Relaxed structures from a DFT study of Co on Si's site at the Frank partial of interstitial type in Si (Fd-3m)

They can include metastable forms and reference structures, such as a clean host or a free molecule. Learned potentials proposed many of the starting structures, and made any amorphous part.

The defect in the perfect supercell (CoSi575, charge +1), relaxed in r2SCAN:
576
Lattice="20.0042 -18.8602 0 20.0042 18.8602 0 0 0 15.3993" pbc="T T T"
Si 20.005 -16.501 0.001
Si 22.229 -15.716 0
Si 15.558 -13.364 -0.001
Si 22.226 -13.359 0
Si 17.781 -12.575 0
Si 24.451 -12.574 0.001
Si 11.114 -10.219 0
Si 17.781 -10.217 -0.001
Si 24.445 -10.217 0.001
Si 13.336 -9.432 0
Si 20.004 -9.428 0
Si 26.674 -9.432 0.006
Si 13.336 -7.074 0
Si 20.003 -7.071 0
Si 8.891 -6.289 0.001
Si 15.559 -6.286 0
Si 22.226 -6.282 0.001
Si 28.897 -6.269 0.027
Si 8.891 -3.931 0.001
Si 15.558 -3.928 0
Si 22.224 -3.925 0
Si 35.579 -3.92 0.007
Si 4.45 -3.144 0.001
Si 11.114 -3.144 0
Si 17.779 -3.139 0
Si 24.447 -3.14 0.001
Si 4.447 -0.786 0.001
Si 11.114 -0.786 0
Si 17.779 -0.781 0
Si 24.448 -0.783 0
Si 37.79 -0.782 0.002
Si 0.006 0.003 0.001
Si 6.67 0 0
Si 13.336 0.001 0
Si 20.002 0.003 0
Si 26.672 -0.001 0
Si 33.338 -0.015 0.001
Si 6.669 2.358 0.001
Si 13.336 2.36 0
Si 20.003 2.361 0
Si 26.672 2.356 0
Si 8.892 3.143 0
Si 15.556 3.149 0.001
Si 22.226 3.145 0
Si 28.898 3.134 -0.001
Si 35.562 3.137 0
Si 8.892 5.501 0.002
Si 15.556 5.508 0
Si 22.227 5.502 0.001
Si 28.897 5.494 0
Si 11.115 6.287 -0.001
Si 17.779 6.29 -0.001
Si 24.45 6.286 0.001
Si 31.118 6.283 0
Si 11.12 8.645 0.008
Si 24.45 8.643 0.001
Si 20.004 9.43 0
Si 26.674 9.427 0.001
Si 20.008 11.786 0.003
Si 26.673 11.784 0.001
Si 22.231 12.574 0.001
Si 22.231 14.931 0.002
Si 17.802 15.723 -0.001
Si 32.236 -6.279 1.849
Si 18.894 -15.717 1.925
Si 18.893 -13.359 1.925
Si 25.56 -13.361 1.926
Si 14.448 -12.577 1.924
Si 21.116 -12.573 1.925
Si 14.448 -10.218 1.924
Si 21.114 -10.215 1.925
Si 27.784 -10.219 1.93
Si 10.003 -9.433 1.925
Si 16.671 -9.43 1.925
Si 23.338 -9.428 1.927
Si 10.002 -7.075 1.926
Si 16.67 -7.072 1.925
Si 23.339 -7.072 1.923
Si 30.016 -7.075 1.932
Si 12.225 -6.288 1.926
Si 18.892 -6.283 1.926
Si 25.564 -6.28 1.932
Si 5.559 -3.932 1.926
Si 12.225 -3.93 1.925
Si 18.891 -3.925 1.926
Si 25.562 -3.925 1.924
Si 32.224 -3.933 1.925
Si 7.781 -3.144 1.925
Si 14.447 -3.142 1.925
Si 21.114 -3.139 1.926
Si 27.785 -3.142 1.926
Si 34.446 -3.147 1.925
Si 1.113 -0.785 1.926
Si 7.78 -0.786 1.925
Si 14.447 -0.784 1.925
Si 21.114 -0.782 1.926
Si 27.787 -0.787 1.923
Si 34.455 -0.79 1.925
Si 3.336 0 1.925
Si 10.003 0.001 1.925
Si 16.668 0.005 1.926
Si 23.337 0.002 1.925
Si 30.018 -0.031 1.91
Si 36.676 0 1.926
Si 30.013 2.335 1.915
Si 3.334 2.357 1.926
Si 10.003 2.359 1.925
Si 16.667 2.364 1.926
Si 23.338 2.359 1.925
Si 36.675 2.357 1.925
Si 5.557 3.142 1.925
Si 12.225 3.147 1.924
Si 18.891 3.147 1.925
Si 25.561 3.142 1.925
Si 32.23 3.135 1.923
Si 12.224 5.505 1.924
Si 18.89 5.505 1.925
Si 25.561 5.499 1.926
Si 32.23 5.494 1.923
Si 7.778 6.285 1.926
Si 14.436 6.318 1.909
Si 21.114 6.288 1.926
Si 27.785 6.281 1.925
Si 21.114 8.645 1.926
Si 27.785 8.64 1.926
Si 14.424 8.688 1.898
Si 10 9.431 1.925
Si 16.659 9.433 1.916
Si 23.338 9.429 1.926
Si 16.66 11.785 1.929
Si 23.338 11.786 1.927
Si 18.887 12.578 1.918
Si 25.562 12.571 1.926
Si 18.897 14.933 1.929
Si 21.12 15.718 1.926
Si 15.56 -13.36 3.849
Si 17.782 -12.573 3.85
Si 11.115 -10.22 3.849
Si 17.782 -10.215 3.849
Si 13.337 -9.432 3.85
Si 20.005 -9.428 3.85
Si 20.006 -7.07 3.849
Si 22.227 -3.926 3.849
Si 28.897 -3.928 3.85
Si 35.564 -3.926 3.849
Si 11.114 -3.143 3.85
Si 11.114 -0.785 3.85
Si 24.452 -0.784 3.849
Si 31.121 -0.791 3.849
Si 6.669 -0.001 3.85
Si 13.335 0.003 3.85
Si 26.675 -0.001 3.849
Si 33.343 -0.003 3.85
Si 13.335 2.361 3.849
Si 26.675 2.355 3.849
Si 33.342 2.354 3.849
Si 8.89 3.143 3.85
Si 28.901 3.129 3.844
Si 35.564 3.143 3.85
Si 15.552 3.16 3.845
Si 15.548 5.524 3.841
Si 28.899 5.49 3.846
Si 11.111 6.288 3.849
Si 17.775 6.293 3.847
Si 31.12 6.281 3.849
Si 17.772 8.651 3.847
Si 13.33 9.44 3.843
Si 19.997 9.432 3.848
Si 13.326 11.792 3.818
Si 19.993 11.787 3.85
Si 15.546 12.578 3.847
Si 22.22 12.573 3.849
Si 20.005 -16.502 3.85
Si 22.227 -15.717 3.85
Si 22.226 -13.359 3.85
Si 24.449 -12.574 3.85
Si 24.449 -10.216 3.851
Si 26.671 -9.43 3.851
Si 13.338 -7.074 3.85
Si 26.677 -7.073 3.852
Si 8.89 -6.289 3.851
Si 15.56 -6.285 3.85
Si 22.229 -6.282 3.85
Si 28.898 -6.284 3.852
Si 8.891 -3.931 3.85
Si 15.558 -3.927 3.85
Si 4.447 -3.145 3.85
Si 17.78 -3.138 3.851
Si 24.45 -3.141 3.85
Si 31.119 -3.146 3.851
Si 4.446 -0.787 3.85
Si 17.779 -0.779 3.852
Si 37.788 -0.784 3.851
Si 0.002 0.001 3.85
Si 20.003 0.005 3.851
Si 6.668 2.356 3.85
Si 20.002 2.363 3.851
Si 22.226 3.145 3.851
Si 8.89 5.5 3.851
Si 22.225 5.502 3.851
Si 24.449 6.285 3.851
Si 11.111 8.645 3.85
Si 24.448 8.643 3.851
Si 26.673 9.425 3.851
Si 26.672 11.783 3.852
Si 22.228 14.93 3.852
Si 17.782 15.719 3.851
Si 18.894 -15.716 5.775
Si 18.893 -13.359 5.775
Si 25.56 -13.36 5.774
Si 14.449 -12.574 5.775
Si 21.115 -12.572 5.775
Si 14.449 -10.217 5.775
Si 21.115 -10.215 5.774
Si 27.783 -10.217 5.774
Si 10.004 -9.434 5.775
Si 16.672 -9.429 5.775
Si 23.338 -9.429 5.774
Si 10.003 -7.076 5.775
Si 16.673 -7.072 5.775
Si 23.341 -7.071 5.774
Si 30.01 -7.072 5.774
Si 12.225 -6.288 5.775
Si 18.896 -6.283 5.775
Si 25.562 -6.283 5.774
Si 32.23 -6.284 5.775
Si 5.557 -3.932 5.775
Si 12.225 -3.929 5.775
Si 18.893 -3.925 5.775
Si 25.563 -3.927 5.774
Si 32.23 -3.93 5.775
Si 7.78 -3.145 5.775
Si 14.447 -3.141 5.775
Si 21.116 -3.14 5.774
Si 27.785 -3.143 5.774
Si 34.452 -3.142 5.775
Si 1.113 -0.786 5.775
Si 7.78 -0.787 5.775
Si 14.446 -0.782 5.775
Si 21.116 -0.782 5.775
Si 27.786 -0.786 5.774
Si 34.455 -0.786 5.775
Si 3.336 0 5.775
Si 10.002 0 5.775
Si 16.665 0.013 5.775
Si 23.34 0.001 5.774
Si 30.009 -0.004 5.774
Si 36.676 0.001 5.775
Si 3.335 2.357 5.775
Si 10.002 2.357 5.775
Si 16.662 2.376 5.775
Si 23.339 2.358 5.774
Si 30.009 2.352 5.775
Si 36.676 2.358 5.775
Si 5.557 3.143 5.775
Si 12.223 3.146 5.775
Si 25.564 3.141 5.774
Si 32.231 3.139 5.775
Si 18.888 3.151 5.775
Si 12.222 5.503 5.774
Si 18.886 5.509 5.775
Si 25.562 5.498 5.775
Si 32.231 5.497 5.775
Si 7.778 6.286 5.774
Si 14.441 6.297 5.775
Si 21.111 6.289 5.775
Si 27.788 6.275 5.775
Si 21.108 8.646 5.775
Si 27.787 8.635 5.775
Si 14.44 8.654 5.775
Si 10 9.432 5.774
Si 16.662 9.434 5.775
Si 23.333 9.429 5.775
Si 16.66 11.788 5.775
Si 23.331 11.786 5.775
Si 18.884 12.576 5.775
Si 25.556 12.57 5.775
Si 18.893 14.932 5.775
Si 21.116 15.717 5.775
Si 20.005 -16.502 7.699
Si 22.228 -15.717 7.699
Si 15.56 -13.36 7.7
Si 22.226 -13.359 7.699
Si 17.782 -12.573 7.7
Si 24.449 -12.574 7.699
Si 11.115 -10.22 7.7
Si 17.782 -10.215 7.7
Si 24.449 -10.216 7.698
Si 13.337 -9.432 7.7
Si 20.005 -9.428 7.699
Si 26.671 -9.43 7.697
Si 13.337 -7.074 7.7
Si 20.006 -7.071 7.701
Si 26.677 -7.073 7.697
Si 8.89 -6.289 7.699
Si 15.56 -6.286 7.699
Si 22.23 -6.282 7.699
Si 28.899 -6.284 7.696
Si 8.891 -3.931 7.7
Si 15.558 -3.928 7.699
Si 22.227 -3.926 7.7
Si 28.898 -3.928 7.699
Si 35.564 -3.926 7.701
Si 4.447 -3.145 7.7
Si 11.114 -3.143 7.7
Si 17.78 -3.138 7.698
Si 24.45 -3.141 7.698
Si 31.12 -3.146 7.699
Si 4.447 -0.787 7.7
Si 11.113 -0.785 7.7
Si 17.779 -0.779 7.698
Si 24.452 -0.784 7.7
Si 31.121 -0.791 7.7
Si 37.788 -0.784 7.699
Si 0.002 0.001 7.699
Si 6.669 -0.001 7.7
Si 13.335 0.003 7.7
Si 20.002 0.004 7.698
Si 26.675 -0.001 7.7
Si 33.343 -0.003 7.7
Si 6.668 2.356 7.699
Si 13.335 2.361 7.7
Si 20.002 2.362 7.699
Si 26.674 2.355 7.7
Si 33.343 2.354 7.7
Si 8.89 3.143 7.7
Si 22.226 3.145 7.699
Si 28.901 3.129 7.705
Si 35.564 3.143 7.7
Si 15.552 3.16 7.705
Si 8.89 5.5 7.699
Si 15.548 5.523 7.709
Si 22.225 5.502 7.699
Si 28.899 5.49 7.703
Si 11.111 6.288 7.7
Si 17.775 6.293 7.703
Si 24.449 6.285 7.699
Si 31.12 6.281 7.7
Si 11.111 8.645 7.698
Si 24.448 8.642 7.699
Si 17.772 8.651 7.703
Si 13.33 9.44 7.706
Si 19.997 9.432 7.702
Si 26.673 9.425 7.698
Si 13.326 11.792 7.732
Si 19.994 11.788 7.701
Si 26.672 11.783 7.698
Si 15.546 12.579 7.703
Si 22.22 12.573 7.702
Si 22.228 14.93 7.699
Si 17.782 15.719 7.7
Si 18.894 -15.716 9.624
Si 18.893 -13.359 9.625
Si 25.56 -13.36 9.623
Si 14.448 -12.577 9.625
Si 21.116 -12.573 9.624
Si 14.448 -10.218 9.625
Si 21.115 -10.215 9.624
Si 27.784 -10.219 9.618
Si 10.003 -9.433 9.624
Si 16.671 -9.43 9.625
Si 23.339 -9.428 9.622
Si 10.002 -7.075 9.624
Si 16.67 -7.072 9.625
Si 23.339 -7.072 9.627
Si 30.016 -7.075 9.616
Si 12.225 -6.288 9.624
Si 18.892 -6.283 9.624
Si 25.565 -6.28 9.617
Si 5.559 -3.932 9.624
Si 12.225 -3.93 9.624
Si 18.891 -3.925 9.624
Si 25.562 -3.925 9.624
Si 32.225 -3.933 9.625
Si 7.781 -3.144 9.624
Si 14.447 -3.142 9.624
Si 21.114 -3.14 9.623
Si 27.785 -3.142 9.622
Si 34.447 -3.147 9.625
Si 1.114 -0.785 9.624
Si 7.781 -0.786 9.624
Si 14.447 -0.784 9.624
Si 21.114 -0.782 9.623
Si 27.787 -0.787 9.626
Si 34.456 -0.79 9.624
Si 3.337 0 9.624
Si 10.003 0.001 9.625
Si 16.668 0.005 9.624
Si 23.337 0.002 9.623
Si 30.018 -0.031 9.639
Si 36.677 0 9.623
Si 30.013 2.335 9.634
Si 3.335 2.358 9.624
Si 10.003 2.359 9.624
Si 16.667 2.364 9.624
Si 23.337 2.359 9.624
Si 36.676 2.357 9.624
Si 5.558 3.143 9.624
Si 12.225 3.146 9.625
Si 18.89 3.147 9.624
Si 25.561 3.142 9.624
Si 32.23 3.135 9.626
Si 12.224 5.505 9.625
Si 18.89 5.505 9.625
Si 25.561 5.499 9.624
Si 32.23 5.495 9.626
Si 7.779 6.285 9.623
Si 14.436 6.318 9.64
Si 21.114 6.287 9.624
Si 27.785 6.281 9.625
Si 21.114 8.645 9.624
Si 27.785 8.64 9.624
Si 10.001 9.431 9.623
Si 16.658 9.433 9.634
Si 23.337 9.429 9.624
Si 16.66 11.786 9.622
Si 23.338 11.786 9.623
Si 18.887 12.578 9.633
Si 25.562 12.571 9.623
Si 18.897 14.933 9.622
Si 21.121 15.718 9.624
Si 32.236 -6.279 9.701
Si 14.424 8.689 9.652
Si 20.006 -16.501 11.549
Si 22.229 -15.716 11.549
Si 15.558 -13.364 11.55
Si 22.226 -13.359 11.549
Si 17.781 -12.575 11.549
Si 24.451 -12.574 11.548
Si 11.114 -10.219 11.549
Si 17.781 -10.217 11.55
Si 24.445 -10.217 11.548
Si 13.336 -9.432 11.549
Si 20.004 -9.428 11.549
Si 26.674 -9.432 11.543
Si 13.336 -7.074 11.549
Si 20.003 -7.071 11.549
Si 8.891 -6.289 11.549
Si 15.558 -6.286 11.549
Si 22.226 -6.282 11.548
Si 28.897 -6.268 11.52
Si 8.891 -3.931 11.549
Si 15.558 -3.928 11.549
Si 22.224 -3.925 11.549
Si 35.58 -3.92 11.543
Si 4.45 -3.144 11.549
Si 11.114 -3.144 11.549
Si 17.779 -3.14 11.549
Si 24.447 -3.14 11.547
Si 4.448 -0.786 11.549
Si 11.114 -0.786 11.549
Si 17.779 -0.781 11.549
Si 24.448 -0.783 11.549
Si 37.791 -0.782 11.548
Si 0.006 0.003 11.549
Si 6.67 0 11.55
Si 13.336 0.001 11.549
Si 20.002 0.003 11.549
Si 26.672 -0.001 11.549
Si 33.338 -0.015 11.548
Si 6.669 2.358 11.549
Si 13.336 2.359 11.549
Si 20.003 2.361 11.549
Si 26.672 2.356 11.549
Si 8.892 3.143 11.55
Si 15.556 3.149 11.549
Si 22.226 3.144 11.549
Si 35.562 3.137 11.549
Si 8.892 5.501 11.547
Si 15.556 5.508 11.55
Si 22.227 5.502 11.549
Si 28.897 5.494 11.55
Si 11.115 6.287 11.549
Si 24.45 6.286 11.549
Si 31.118 6.282 11.549
Si 11.12 8.645 11.54
Si 24.45 8.643 11.549
Si 26.673 9.426 11.549
Si 20.008 11.786 11.548
Si 26.673 11.784 11.549
Si 22.231 12.574 11.549
Si 22.231 14.931 11.548
Si 26.658 -7.08 11.554
Si 28.899 -3.918 11.55
Si 31.152 -3.218 11.588
Si 31.13 -0.836 11.572
Si 33.34 2.348 11.552
Si 28.898 3.134 11.55
Si 17.779 6.29 11.551
Si 17.78 8.647 11.552
Si 20.004 9.43 11.55
Si 13.316 9.504 11.597
Si 15.564 12.587 11.567
Si 17.803 15.724 11.551
Si 13.289 11.883 11.725
Si 18.892 -15.721 13.474
Si 18.89 -13.362 13.474
Si 25.56 -13.355 13.474
Si 14.447 -12.577 13.474
Si 21.115 -12.574 13.474
Si 14.447 -10.218 13.474
Si 21.114 -10.216 13.474
Si 27.765 -10.215 13.474
Si 10.003 -9.433 13.474
Si 16.67 -9.43 13.474
Si 23.34 -9.428 13.474
Si 10.002 -7.075 13.474
Si 16.67 -7.072 13.474
Si 23.333 -7.071 13.474
Si 29.808 -7.141 13.473
Si 12.225 -6.288 13.474
Si 18.892 -6.284 13.474
Si 25.559 -6.278 13.474
Co 33.891 -5.7 13.474
Si 32.285 -4.135 13.475
Si 5.559 -3.931 13.475
Si 12.225 -3.93 13.475
Si 18.89 -3.926 13.474
Si 25.558 -3.922 13.474
Si 34.466 -3.163 13.474
Si 7.781 -3.144 13.475
Si 14.447 -3.142 13.474
Si 21.113 -3.14 13.474
Si 27.782 -3.143 13.474
Si 1.116 -0.782 13.475
Si 7.781 -0.787 13.475
Si 14.447 -0.784 13.475
Si 21.114 -0.782 13.474
Si 27.783 -0.786 13.474
Si 34.445 -0.791 13.474
Si 3.34 0.002 13.475
Si 10.003 0 13.475
Si 16.668 0.005 13.474
Si 23.337 0.002 13.474
Si 30.011 -0.016 13.474
Si 36.677 -0.011 13.474
Si 30.009 2.346 13.474
Si 3.336 2.361 13.475
Si 10.003 2.358 13.474
Si 16.668 2.364 13.474
Si 23.337 2.359 13.474
Si 36.67 2.351 13.474
Si 5.561 3.145 13.474
Si 12.225 3.144 13.474
Si 18.891 3.146 13.474
Si 25.561 3.142 13.474
Si 32.229 3.137 13.474
Si 12.225 5.502 13.474
Si 18.892 5.503 13.474
Si 25.561 5.5 13.475
Si 32.229 5.496 13.474
Si 7.786 6.282 13.474
Si 14.445 6.291 13.474
Si 21.115 6.287 13.475
Si 27.785 6.281 13.474
Si 14.44 8.647 13.474
Si 21.116 8.644 13.475
Si 27.785 8.64 13.474
Si 10.019 9.404 13.474
Si 16.662 9.431 13.475
Si 23.339 9.429 13.475
Si 16.69 11.787 13.475
Si 23.34 11.786 13.475
Si 18.913 12.582 13.475
Si 25.563 12.571 13.475
Si 18.906 14.936 13.475
Si 21.128 15.721 13.475
Si 13.29 11.884 15.225
Si 26.657 -7.08 15.395
Si 28.899 -3.919 15.397
Si 31.152 -3.218 15.361
Si 31.129 -0.836 15.376
Si 33.34 2.348 15.396
Si 17.78 8.648 15.397
Si 13.317 9.504 15.351
Si 15.564 12.586 15.383
